Relaxed structures from a DFT study of these cases:
- the reaction Hf* + Cl* + Htfac(g) → Hf(tfac)* + HCl(g) (tfac = trifluoroacetylacetonate) at a top Hf atom (originally bonded to 4 O and 3 Cl) on chlorinated monoclinic HfO2(-111), with 9.2 Cl per nm²
- the reaction Hf(tfac)* + 3 Cl* → Hf vacancy + HfCl3(tfac)(g) (tfac = trifluoroacetylacetonate) at a top Hf atom (originally bonded to 4 O and 3 Cl) on chlorinated monoclinic HfO2(-111), with 9.2 Cl per nm²
- the reaction Hf* + 4 Cl* → Hf vacancy + HfCl4(g) at a top Hf atom (originally bonded to 4 O and 3 Cl) on chlorinated monoclinic HfO2(-111), with 9.2 Cl per nm²
- the reaction Hf* + 4 Cl* + Htfac(g) → Hf vacancy + HfCl3(tfac)(g) + HCl(g) (tfac = trifluoroacetylacetonate) at a top Hf atom (originally bonded to 4 O and 3 Cl) on chlorinated monoclinic HfO2(-111), with 9.2 Cl per nm²
- a top Hf atom (originally bonded to 4 O and 3 Cl) carrying 1 tfac (the surface has 1 Cl fewer; tfac = trifluoroacetylacetonate) on chlorinated monoclinic HfO2(-111), with 9.2 Cl per nm²

They can include metastable forms and reference structures, such as a clean host or a free molecule. Learned potentials proposed many of the starting structures, and made any amorphous part.

A slab (C5Cl23F3H4Hf36O62), relaxed in r2SCAN+rVV10 with the first 42 atoms held:
133
Lattice="11.8704 0 0 -4.9449 11.0328 0 0 0 30" pbc="T T F"
Cl 4.511 2.11 6
Cl -1.092 5.788 6.001
Cl 5.171 9.465 6
Cl -0.351 2.509 6.469
Cl 5.913 6.187 6.468
Cl 0.31 9.863 6.469
Cl 7.944 3.608 6.684
Cl 2.34 7.286 6.684
Cl -3.265 10.963 6.684
Cl 7.888 0.628 6.99
Cl 2.283 4.305 6.99
Cl -3.322 7.982 6.99
O 10.39 0.469 8.192
Hf 9.594 2.335 8.177
O 4.785 4.146 8.191
Hf 3.989 6.012 8.177
O -0.821 7.824 8.192
Hf -1.616 9.69 8.177
Hf 3.752 2.41 8.281
Hf -1.853 6.087 8.281
Hf 4.413 9.765 8.281
O 4.139 0.48 8.472
O -1.466 4.158 8.473
O 4.799 7.835 8.473
Hf 6.124 0.074 8.667
Hf 0.519 3.752 8.666
Hf 6.784 7.429 8.666
O 1.78 2.051 8.759
O 8.045 5.729 8.76
O 2.44 9.406 8.759
Hf 0.452 0.42 8.874
Hf 6.717 4.098 8.874
Hf 1.112 7.775 8.874
O 5.896 2.092 9.122
O 0.29 5.77 9.121
O 6.556 9.447 9.121
O -0.585 2.196 9.509
O 5.681 5.873 9.509
O 0.076 9.551 9.509
O 8.383 2.891 9.671
O 2.777 6.569 9.671
O -2.828 10.246 9.671
O 3.76 2.931 10.39
O -1.838 6.597 10.373
O 4.423 10.274 10.389
O 6.633 0.186 10.745
O 1.017 3.87 10.745
O 7.275 7.551 10.749
O 0.226 0.294 10.982
O 6.488 3.965 10.991
O 0.891 7.643 10.985
Hf 5.439 2.04 11.288
Hf -0.155 5.703 11.273
Hf 6.099 9.384 11.277
O 4.2 0.412 11.429
O -1.419 4.086 11.45
O 4.85 7.76 11.458
Hf -0.276 2.313 11.62
Hf 0.389 9.67 11.621
Hf -2.674 10.854 11.648
Hf 8.522 3.474 11.658
Hf 5.983 6.007 11.662
Hf 2.922 7.148 11.685
O 9.669 1.681 11.82
O -1.535 9.053 11.83
O 4.067 5.368 11.866
Hf -2.78 7.418 11.948
Hf 8.427 0.055 11.977
Hf 2.821 3.741 11.984
O 1.761 1.832 12.284
O 8.014 5.505 12.264
O 2.418 9.162 12.292
O 7.233 1.892 12.517
O 1.632 5.592 12.517
O -3.96 9.286 12.473
O 4.496 2.841 12.894
O -1.102 6.516 12.86
O 5.14 10.154 12.896
O -0.116 2.898 13.627
O 0.539 10.27 13.637
O 8.817 3.563 13.737
O 6.101 6.554 13.72
O -2.323 10.976 13.729
O 3.257 7.262 13.804
O 2.404 3.707 14.149
O -3.213 7.372 14.087
O 3.033 11.007 14.147
O 0.22 0.086 14.447
Hf 1.546 1.689 14.405
Hf 7.779 5.361 14.383
Hf 2.21 9.034 14.399
O 6.457 3.714 14.52
O 0.86 7.427 14.515
Hf -3.441 9.401 14.491
Hf 7.718 1.999 14.566
Hf 2.129 5.726 14.59
O 9.711 1.579 14.768
O -1.474 8.985 14.816
Hf -1.133 7.036 14.932
Hf 4.489 3.379 15.015
O 4.084 5.327 15.034
Hf 5.167 10.686 14.973
O 3.456 1.647 15.15
Hf -1.401 3.422 15.09
O -2.188 5.299 15.091
Hf -0.688 10.812 15.143
O 4.065 8.96 15.259
Hf 4.902 7.115 15.365
Cl 0.287 5.052 16.073
Cl 6.769 8.87 16.144
Cl 5.986 1.456 16.277
Cl 0.306 2.147 16.59
Cl 6.853 5.814 16.596
O 2.586 6.675 16.601
Cl 1.017 9.519 16.606
Cl 8.644 3.161 16.826
Cl -2.579 10.62 16.82
Cl -1.76 7.323 17.274
Cl 4.545 11.018 17.305
Cl 3.862 3.645 17.379
O 4.964 7.504 17.429
C 2.29 6.856 17.848
H 0.247 6.306 18.279
H 1.436 4.988 18.398
C 4.33 7.959 18.42
C 1.266 6.049 18.577
C 2.994 7.759 18.653
F 6.331 9.043 19.127
H 1.362 6.239 19.643
H 2.59 8.021 19.619
C 5.195 8.507 19.565
F 4.536 9.419 20.286
F 5.515 7.487 20.386

A slab (C5Cl23F3H4Hf36O62), relaxed in r2SCAN+rVV10 with the first 42 atoms held:
133
Lattice="11.8704 0 0 -4.9449 11.0328 0 0 0 30" pbc="T T F"
Cl 4.511 2.11 6
Cl -1.092 5.788 6.001
Cl 5.171 9.465 6
Cl -0.351 2.509 6.469
Cl 5.913 6.187 6.468
Cl 0.31 9.863 6.469
Cl 7.944 3.608 6.684
Cl 2.34 7.286 6.684
Cl -3.265 10.963 6.684
Cl 7.888 0.628 6.99
Cl 2.283 4.305 6.99
Cl -3.322 7.982 6.99
O 10.39 0.469 8.192
Hf 9.594 2.335 8.177
O 4.785 4.146 8.191
Hf 3.989 6.012 8.177
O -0.821 7.824 8.192
Hf -1.616 9.69 8.177
Hf 3.752 2.41 8.281
Hf -1.853 6.087 8.281
Hf 4.413 9.765 8.281
O 4.139 0.48 8.472
O -1.466 4.158 8.473
O 4.799 7.835 8.473
Hf 6.124 0.074 8.667
Hf 0.519 3.752 8.666
Hf 6.784 7.429 8.666
O 1.78 2.051 8.759
O 8.045 5.729 8.76
O 2.44 9.406 8.759
Hf 0.452 0.42 8.874
Hf 6.717 4.098 8.874
Hf 1.112 7.775 8.874
O 5.896 2.092 9.122
O 0.29 5.77 9.121
O 6.556 9.447 9.121
O -0.585 2.196 9.509
O 5.681 5.873 9.509
O 0.076 9.551 9.509
O 8.383 2.891 9.671
O 2.777 6.569 9.671
O -2.828 10.246 9.671
O 3.762 2.925 10.383
O -1.841 6.602 10.371
O 4.424 10.275 10.394
O 6.635 0.188 10.746
O 1.013 3.863 10.742
O 7.277 7.55 10.752
O 0.228 0.295 10.981
O 6.491 3.968 10.992
O 0.89 7.649 10.986
Hf 5.443 2.039 11.282
Hf -0.162 5.704 11.27
Hf 6.106 9.387 11.276
O 4.202 0.411 11.43
O -1.421 4.083 11.44
O 4.855 7.768 11.459
Hf -0.279 2.313 11.62
Hf 0.394 9.669 11.627
Hf -2.67 10.852 11.645
Hf 8.523 3.478 11.661
Hf 5.978 6.013 11.676
Hf 2.924 7.163 11.68
O 9.667 1.685 11.837
O -1.532 9.051 11.837
O 4.066 5.371 11.854
Hf 8.426 0.05 11.984
Hf 2.826 3.74 11.968
Hf -2.776 7.415 11.953
O 1.755 1.831 12.282
O 8.006 5.505 12.283
O 2.424 9.174 12.301
O 7.236 1.896 12.517
O 1.631 5.588 12.481
O -3.956 9.285 12.476
O 4.499 2.844 12.883
O -1.125 6.488 12.86
O 5.166 10.185 12.896
O -0.132 2.894 13.642
O 0.553 10.277 13.64
O 8.84 3.567 13.748
O 6.092 6.566 13.742
O -2.321 10.98 13.724
O 3.247 7.265 13.772
O 2.389 3.695 14.126
O -3.208 7.372 14.101
O 3.045 11.013 14.162
Hf 1.559 1.693 14.398
Hf 7.78 5.375 14.393
O 0.819 7.431 14.425
Hf 2.21 9.009 14.421
O 0.229 0.082 14.453
Hf 7.723 2.013 14.55
O 6.468 3.729 14.512
Hf 2.107 5.718 14.532
Hf -3.429 9.402 14.489
O -1.47 8.993 14.816
O 9.696 1.584 14.873
Hf 4.494 3.394 15.003
O 4.081 5.325 14.953
Hf -1.13 7.043 14.957
Hf 5.194 10.691 14.964
O 3.466 1.655 15.138
Hf -1.384 3.44 15.12
O -2.188 5.304 15.126
Hf -0.679 10.823 15.132
O 4.116 8.98 15.195
Hf 4.886 7.115 15.418
Cl 0.324 5.067 16.17
Cl 6.812 8.839 16.162
Cl 6.004 1.478 16.269
Cl 0.312 2.133 16.602
Cl 6.79 5.804 16.622
Cl 0.98 9.566 16.61
Cl 2.588 6.923 16.709
Cl -2.575 10.637 16.817
Cl 8.631 3.185 16.856
O 4.871 10.829 17.028
Cl 3.874 3.653 17.346
Cl -1.7 7.339 17.297
O 4.935 7.673 17.529
C 4.899 10.723 18.304
H 10.388 1.721 18.657
C 4.991 8.194 18.66
H 8.717 1.339 19.004
C 4.993 9.537 19.043
C 9.739 0.96 19.087
F 5.263 5.955 19.418
C 5.001 7.187 19.835
H 9.975 0.814 20.137
H 5.039 9.682 20.113
F 3.794 7.182 20.432
F 5.911 7.52 20.765

A slab (C5Cl23F3H4Hf36O62), relaxed in r2SCAN+rVV10 with the first 42 atoms held:
133
Lattice="11.8704 0 0 -4.9449 11.0328 0 0 0 30" pbc="T T F"
Cl 4.511 2.11 6
Cl -1.092 5.788 6.001
Cl 5.171 9.465 6
Cl -0.351 2.509 6.469
Cl 5.913 6.187 6.468
Cl 0.31 9.863 6.469
Cl 7.944 3.608 6.684
Cl 2.34 7.286 6.684
Cl -3.265 10.963 6.684
Cl 7.888 0.628 6.99
Cl 2.283 4.305 6.99
Cl -3.322 7.982 6.99
O 10.39 0.469 8.192
Hf 9.594 2.335 8.177
O 4.785 4.146 8.191
Hf 3.989 6.012 8.177
O -0.821 7.824 8.192
Hf -1.616 9.69 8.177
Hf 3.752 2.41 8.281
Hf -1.853 6.087 8.281
Hf 4.413 9.765 8.281
O 4.139 0.48 8.472
O -1.466 4.158 8.473
O 4.799 7.835 8.473
Hf 6.124 0.074 8.667
Hf 0.519 3.752 8.666
Hf 6.784 7.429 8.666
O 1.78 2.051 8.759
O 8.045 5.729 8.76
O 2.44 9.406 8.759
Hf 0.452 0.42 8.874
Hf 6.717 4.098 8.874
Hf 1.112 7.775 8.874
O 5.896 2.092 9.122
O 0.29 5.77 9.121
O 6.556 9.447 9.121
O -0.585 2.196 9.509
O 5.681 5.873 9.509
O 0.076 9.551 9.509
O 8.383 2.891 9.671
O 2.777 6.569 9.671
O -2.828 10.246 9.671
O 3.763 2.924 10.383
O -1.842 6.604 10.369
O 4.424 10.274 10.398
O 6.635 0.187 10.746
O 1.014 3.863 10.74
O 7.277 7.55 10.752
O 0.228 0.294 10.98
O 6.491 3.966 10.992
O 0.892 7.651 10.985
Hf 5.445 2.037 11.283
Hf -0.164 5.705 11.268
Hf 6.104 9.388 11.279
O 4.202 0.412 11.43
O -1.42 4.083 11.44
O 4.856 7.768 11.461
Hf -0.279 2.312 11.62
Hf 0.394 9.67 11.628
Hf -2.67 10.854 11.645
Hf 8.524 3.476 11.661
Hf 5.98 6.011 11.673
Hf 2.924 7.163 11.679
O 9.668 1.683 11.838
O -1.532 9.053 11.838
O 4.066 5.37 11.855
Hf 8.425 0.051 11.988
Hf 2.825 3.739 11.966
Hf -2.776 7.417 11.952
O 1.754 1.832 12.28
O 8.011 5.503 12.279
O 2.424 9.174 12.303
O 7.236 1.894 12.517
O 1.629 5.588 12.478
O -3.955 9.287 12.477
O 4.497 2.839 12.886
O -1.124 6.495 12.855
O 5.167 10.188 12.905
O -0.137 2.889 13.642
O 0.552 10.28 13.64
O 8.847 3.558 13.744
O 6.099 6.562 13.734
O -2.321 10.986 13.727
O 3.247 7.262 13.77
O 2.387 3.696 14.124
O -3.208 7.375 14.101
O 3.045 11.016 14.165
Hf 1.554 1.696 14.4
Hf 7.792 5.367 14.388
O 0.816 7.434 14.413
Hf 2.206 9.011 14.424
O 0.227 0.081 14.453
O 6.466 3.733 14.502
Hf 2.101 5.718 14.527
Hf -3.43 9.404 14.49
Hf 7.725 2.014 14.558
O -1.471 8.997 14.817
O 9.697 1.577 14.902
Hf 4.496 3.393 14.998
O 4.074 5.322 14.959
Hf -1.128 7.048 14.951
Hf 5.192 10.687 14.974
Hf -1.379 3.437 15.128
O -2.171 5.305 15.105
Hf -0.682 10.831 15.133
O 3.456 1.663 15.156
O 4.117 8.98 15.184
Hf 4.887 7.111 15.391
Cl 0.327 5.064 16.172
Cl 6.807 8.861 16.17
Cl 5.999 1.483 16.265
Cl 0.317 2.128 16.598
Cl 6.819 5.823 16.609
Cl 0.974 9.576 16.611
Cl 2.563 6.943 16.693
Cl 8.604 3.219 16.818
Cl -2.567 10.633 16.824
O 4.8 10.795 17.075
Cl -1.697 7.333 17.296
Cl 3.921 3.682 17.366
O 4.931 7.632 17.462
C 4.748 10.541 18.327
C 4.983 8.015 18.648
F 8.114 1.148 18.918
F 10.204 1.762 18.894
C 4.886 9.375 19.05
C 9.373 0.755 19.18
H 5.186 5.985 19.276
C 5.095 6.975 19.717
H 4.862 9.51 20.121
H 4.204 7.008 20.35
H 5.951 7.185 20.362
F 9.452 0.544 20.502

A slab (C5Cl23F3H4Hf36O62), relaxed in r2SCAN+rVV10 with the first 42 atoms held:
133
Lattice="11.8704 0 0 -4.9449 11.0328 0 0 0 30" pbc="T T F"
Cl 4.511 2.11 6
Cl -1.092 5.788 6.001
Cl 5.171 9.465 6
Cl -0.351 2.509 6.469
Cl 5.913 6.187 6.468
Cl 0.31 9.863 6.469
Cl 7.944 3.608 6.684
Cl 2.34 7.286 6.684
Cl -3.265 10.963 6.684
Cl 7.888 0.628 6.99
Cl 2.283 4.305 6.99
Cl -3.322 7.982 6.99
O 10.39 0.469 8.192
Hf 9.594 2.335 8.177
O 4.785 4.146 8.191
Hf 3.989 6.012 8.177
O -0.821 7.824 8.192
Hf -1.616 9.69 8.177
Hf 3.752 2.41 8.281
Hf -1.853 6.087 8.281
Hf 4.413 9.765 8.281
O 4.139 0.48 8.472
O -1.466 4.158 8.473
O 4.799 7.835 8.473
Hf 6.124 0.074 8.667
Hf 0.519 3.752 8.666
Hf 6.784 7.429 8.666
O 1.78 2.051 8.759
O 8.045 5.729 8.76
O 2.44 9.406 8.759
Hf 0.452 0.42 8.874
Hf 6.717 4.098 8.874
Hf 1.112 7.775 8.874
O 5.896 2.092 9.122
O 0.29 5.77 9.121
O 6.556 9.447 9.121
O -0.585 2.196 9.509
O 5.681 5.873 9.509
O 0.076 9.551 9.509
O 8.383 2.891 9.671
O 2.777 6.569 9.671
O -2.828 10.246 9.671
O 3.752 2.94 10.399
O -1.835 6.595 10.378
O 4.423 10.27 10.384
O 6.63 0.181 10.745
O 1.02 3.871 10.75
O 7.275 7.553 10.744
O 0.232 0.296 10.983
O 6.486 3.965 10.984
O 0.891 7.636 10.989
Hf 5.425 2.044 11.291
Hf -0.151 5.704 11.288
Hf 6.098 9.383 11.275
O 4.199 0.412 11.435
O -1.415 4.087 11.457
O 4.843 7.759 11.47
Hf -0.272 2.314 11.621
Hf 8.525 3.474 11.649
Hf 5.99 5.998 11.626
Hf 0.39 9.668 11.617
Hf 2.915 7.126 11.701
Hf -2.676 10.852 11.655
O 9.668 1.683 11.814
O -1.535 9.057 11.824
O 4.07 5.365 11.868
Hf 8.426 0.058 11.969
Hf 2.817 3.747 12.008
Hf -2.776 7.423 11.953
O 8.023 5.502 12.249
O 1.764 1.836 12.298
O 2.421 9.147 12.293
O 7.226 1.898 12.503
O -3.958 9.287 12.481
O 1.625 5.577 12.56
O 4.489 2.845 12.905
O -1.098 6.535 12.87
O 5.154 10.179 12.881
O -0.114 2.896 13.628
O 0.539 10.256 13.637
O 8.802 3.559 13.723
O 6.123 6.547 13.658
O -2.317 10.977 13.742
O 3.228 7.226 13.835
O -3.231 7.378 14.086
O 3.023 11.013 14.119
O 2.404 3.714 14.205
O 0.229 0.076 14.442
Hf 1.552 1.688 14.418
Hf 7.776 5.351 14.364
Hf 2.203 9.038 14.393
Hf 7.706 1.995 14.548
O 6.445 3.719 14.526
Hf -3.437 9.397 14.512
O 0.868 7.403 14.587
Hf 2.106 5.712 14.704
O 9.695 1.583 14.759
O -1.466 8.985 14.802
Hf 4.492 3.393 15.048
Hf -1.147 7.032 14.956
Hf 5.176 10.706 14.958
Hf -1.418 3.424 15.073
O -2.214 5.301 15.054
O 4.071 5.354 15.12
O 4.092 8.982 15.144
Hf -0.681 10.808 15.148
O 3.466 1.653 15.171
Hf 4.956 7.146 15.232
Cl 0.168 5.041 16.123
Cl 6.749 8.895 16.185
Cl 6.02 1.388 16.253
Cl 0.277 2.117 16.572
Cl 6.825 5.869 16.574
Cl 1.037 9.463 16.622
Cl 8.618 3.181 16.807
Cl -2.57 10.626 16.825
O 2.354 6.308 16.884
Cl -1.918 7.355 17.231
O 4.619 7.502 17.196
Cl 4.488 11.004 17.283
Cl 4.129 3.592 17.444
C 2.396 6.283 18.156
C 4.441 7.537 18.448
F 1.29 4.179 18.53
F 0.137 5.99 18.858
C 1.355 5.443 18.955
C 3.293 6.954 18.973
H 5.594 9.206 19.02
H 6.45 7.67 19.098
C 5.49 8.154 19.299
H 3.167 6.915 20.041
F 1.658 5.394 20.261
H 5.251 8.077 20.356

A slab (C5Cl23F3H4Hf36O62), relaxed in r2SCAN+rVV10 with the first 42 atoms held:
133
Lattice="11.8704 0 0 -4.9449 11.0328 0 0 0 30" pbc="T T F"
Cl 4.511 2.11 6
Cl -1.092 5.788 6.001
Cl 5.171 9.465 6
Cl -0.351 2.509 6.469
Cl 5.913 6.187 6.468
Cl 0.31 9.863 6.469
Cl 7.944 3.608 6.684
Cl 2.34 7.286 6.684
Cl -3.265 10.963 6.684
Cl 7.888 0.628 6.99
Cl 2.283 4.305 6.99
Cl -3.322 7.982 6.99
O 10.39 0.469 8.192
Hf 9.594 2.335 8.177
O 4.785 4.146 8.191
Hf 3.989 6.012 8.177
O -0.821 7.824 8.192
Hf -1.616 9.69 8.177
Hf 3.752 2.41 8.281
Hf -1.853 6.087 8.281
Hf 4.413 9.765 8.281
O 4.139 0.48 8.472
O -1.466 4.158 8.473
O 4.799 7.835 8.473
Hf 6.124 0.074 8.667
Hf 0.519 3.752 8.666
Hf 6.784 7.429 8.666
O 1.78 2.051 8.759
O 8.045 5.729 8.76
O 2.44 9.406 8.759
Hf 0.452 0.42 8.874
Hf 6.717 4.098 8.874
Hf 1.112 7.775 8.874
O 5.896 2.092 9.122
O 0.29 5.77 9.121
O 6.556 9.447 9.121
O -0.585 2.196 9.509
O 5.681 5.873 9.509
O 0.076 9.551 9.509
O 8.383 2.891 9.671
O 2.777 6.569 9.671
O -2.828 10.246 9.671
O 3.762 2.919 10.354
O -1.874 6.581 10.416
O 4.447 10.288 10.387
O 6.618 0.185 10.73
O 0.992 3.86 10.726
O 7.288 7.542 10.762
O 0.235 0.279 10.995
O 6.495 3.985 10.962
O 0.883 7.644 10.997
Hf 5.467 2.005 11.232
Hf -0.181 5.699 11.258
Hf 6.104 9.382 11.284
O 4.852 7.763 11.413
O 4.211 0.406 11.504
O -1.41 4.087 11.541
Hf -0.274 2.296 11.639
Hf 5.969 5.971 11.563
Hf 8.511 3.465 11.722
Hf 2.913 7.195 11.718
Hf 0.4 9.648 11.652
Hf -2.676 10.818 11.689
O 4.053 5.378 11.836
O -1.555 9.035 11.811
Hf 8.385 0.099 11.946
O 9.677 1.691 11.855
Hf 2.788 3.769 11.91
Hf -2.804 7.44 12.017
O 1.777 1.825 12.285
O 2.471 9.21 12.265
O 7.227 1.967 12.437
O 7.953 5.493 12.381
O 1.574 5.566 12.473
O -3.961 9.271 12.561
O 4.514 2.902 12.78
O -1.081 6.565 12.908
O 5.166 10.188 12.897
O 0.492 9.986 13.647
O -0.184 2.71 13.677
O 3.033 7.237 13.764
O -2.311 10.956 13.802
O 8.858 3.52 13.892
O 8.032 0.087 14.021
O 2.539 3.723 14.034
Cl 5.782 6.717 13.996
O -3.224 7.33 14.174
Hf 1.533 1.664 14.416
Hf 7.845 5.341 14.508
Hf 1.934 5.686 14.545
Hf 2.253 9.023 14.476
O 0.244 0.088 14.576
O 6.461 3.85 14.641
O 5.632 1.379 14.713
Hf 7.593 1.98 14.729
Hf 4.542 3.13 14.74
Hf -3.441 9.369 14.687
Hf -1.055 6.903 14.928
Hf 5.092 10.684 14.86
O 0.122 5.057 15.045
O 0.929 7.453 15.037
O -1.472 8.896 14.982
Hf -0.639 10.872 15.135
Hf -1.273 3.484 15.214
O 9.643 1.584 15.387
O 3.321 1.7 15.443
O -2.263 5.281 15.435
O 3.861 9.297 15.538
Cl 3.713 5.122 16.281
Cl 6.55 8.935 16.26
Cl 0.634 2.493 16.611
Cl 1.074 9.985 16.684
Cl 7.201 5.822 16.948
Cl -2.568 10.511 16.91
Cl 7.17 2.211 17.1
Cl -1.255 7.223 17.575
Cl 9.965 3.713 17.935
Hf 9.02 5.79 18.82
O 7.985 7.528 19.322
H 7.104 9.841 19.268
F 4.935 3.618 19.362
H 5.385 9.351 19.39
C 6.793 7.78 19.691
O 7.396 4.952 19.766
C 6.39 9.208 19.79
C 5.88 6.757 20.031
C 6.245 5.432 20.059
H 4.876 7.029 20.318
C 5.228 4.356 20.442
Cl -1.584 5.784 20.774
H 6.359 9.497 20.846
F 4.09 4.881 20.909
F 5.732 3.547 21.378

A slab (C5Cl23F3H4Hf36O62), relaxed in r2SCAN+rVV10 with the first 42 atoms held:
133
Lattice="11.8704 0 0 -4.9449 11.0328 0 0 0 30" pbc="T T F"
Cl 4.511 2.11 6
Cl -1.092 5.788 6.001
Cl 5.171 9.465 6
Cl -0.351 2.509 6.469
Cl 5.913 6.187 6.468
Cl 0.31 9.863 6.469
Cl 7.944 3.608 6.684
Cl 2.34 7.286 6.684
Cl -3.265 10.963 6.684
Cl 7.888 0.628 6.99
Cl 2.283 4.305 6.99
Cl -3.322 7.982 6.99
O 10.39 0.469 8.192
Hf 9.594 2.335 8.177
O 4.785 4.146 8.191
Hf 3.989 6.012 8.177
O -0.821 7.824 8.192
Hf -1.616 9.69 8.177
Hf 3.752 2.41 8.281
Hf -1.853 6.087 8.281
Hf 4.413 9.765 8.281
O 4.139 0.48 8.472
O -1.466 4.158 8.473
O 4.799 7.835 8.473
Hf 6.124 0.074 8.667
Hf 0.519 3.752 8.666
Hf 6.784 7.429 8.666
O 1.78 2.051 8.759
O 8.045 5.729 8.76
O 2.44 9.406 8.759
Hf 0.452 0.42 8.874
Hf 6.717 4.098 8.874
Hf 1.112 7.775 8.874
O 5.896 2.092 9.122
O 0.29 5.77 9.121
O 6.556 9.447 9.121
O -0.585 2.196 9.509
O 5.681 5.873 9.509
O 0.076 9.551 9.509
O 8.383 2.891 9.671
O 2.777 6.569 9.671
O -2.828 10.246 9.671
O 3.768 2.919 10.351
O -1.873 6.597 10.417
O 4.45 10.294 10.417
O 6.629 0.185 10.732
O 0.995 3.864 10.726
O 7.285 7.556 10.763
O 0.23 0.27 10.997
O 6.49 3.971 10.971
O 0.888 7.654 10.993
Hf 5.475 1.999 11.226
Hf -0.201 5.713 11.281
Hf 6.106 9.374 11.305
O 4.845 7.767 11.395
O 4.209 0.403 11.482
O -1.424 4.083 11.498
Hf -0.274 2.291 11.601
Hf 5.991 5.971 11.563
Hf 0.388 9.651 11.64
Hf 8.503 3.494 11.738
Hf 2.922 7.194 11.703
Hf -2.674 10.813 11.681
O 4.058 5.374 11.846
O -1.552 9.039 11.831
O 9.681 1.691 11.886
Hf 2.787 3.77 11.896
Hf 8.405 0.088 11.981
Hf -2.792 7.403 12.053
O 1.779 1.819 12.274
O 2.45 9.216 12.277
O 7.944 5.521 12.37
O 7.233 1.932 12.461
O 1.591 5.595 12.46
O -3.954 9.271 12.58
O 4.489 2.849 12.78
O -1.098 6.536 12.923
O 5.164 10.155 12.963
O -0.113 2.803 13.593
O 0.504 10.043 13.652
O 8.838 3.58 13.85
O 3.058 7.294 13.769
O -2.324 11.004 13.798
Cl 5.782 6.74 13.939
O 2.527 3.743 14.02
O 8.047 0.019 14.119
O -3.201 7.328 14.233
Hf 1.536 1.709 14.404
Hf 2.195 9.039 14.438
O 6.447 3.834 14.546
Hf 1.935 5.726 14.509
O 0.224 0.132 14.601
Hf 7.607 2.009 14.681
Hf 4.545 3.161 14.723
Hf 7.807 5.377 14.652
Hf -3.417 9.379 14.666
O 5.647 1.415 14.842
O -1.462 8.952 14.939
Hf 5.145 10.734 14.939
Hf -1.262 3.536 15.05
O 0.138 5.113 15.024
O 0.924 7.512 14.981
O 9.717 1.639 15.146
Hf -1.081 6.931 15.085
Hf -0.673 10.915 15.137
O 3.291 1.744 15.452
O -2.254 5.233 15.505
O 3.791 9.22 15.77
Cl 6.55 8.783 16.127
Cl 3.74 5.14 16.22
Cl 0.467 2.597 16.627
Cl 1.034 10.055 16.706
Cl 7.056 5.764 16.877
Cl -2.632 10.541 16.878
Cl 7.58 2.41 17.05
Cl -1.179 7.218 17.482
Cl 10.081 0.162 17.696
H 1.144 5.385 17.805
Hf 4.041 9.025 17.771
O 2.595 7.543 17.851
C 1.396 5.741 18.803
C 1.784 7.171 18.769
H 2.272 5.174 19.139
Cl 5.426 7.774 19.158
O 2.831 9.828 19.195
H 0.563 5.561 19.476
C 1.326 8.076 19.749
C 1.843 9.342 19.858
F 5.697 0.357 20.166
H 0.531 7.772 20.41
C 1.25 10.349 20.843
F 0.268 9.816 21.577
F 2.196 10.802 21.672
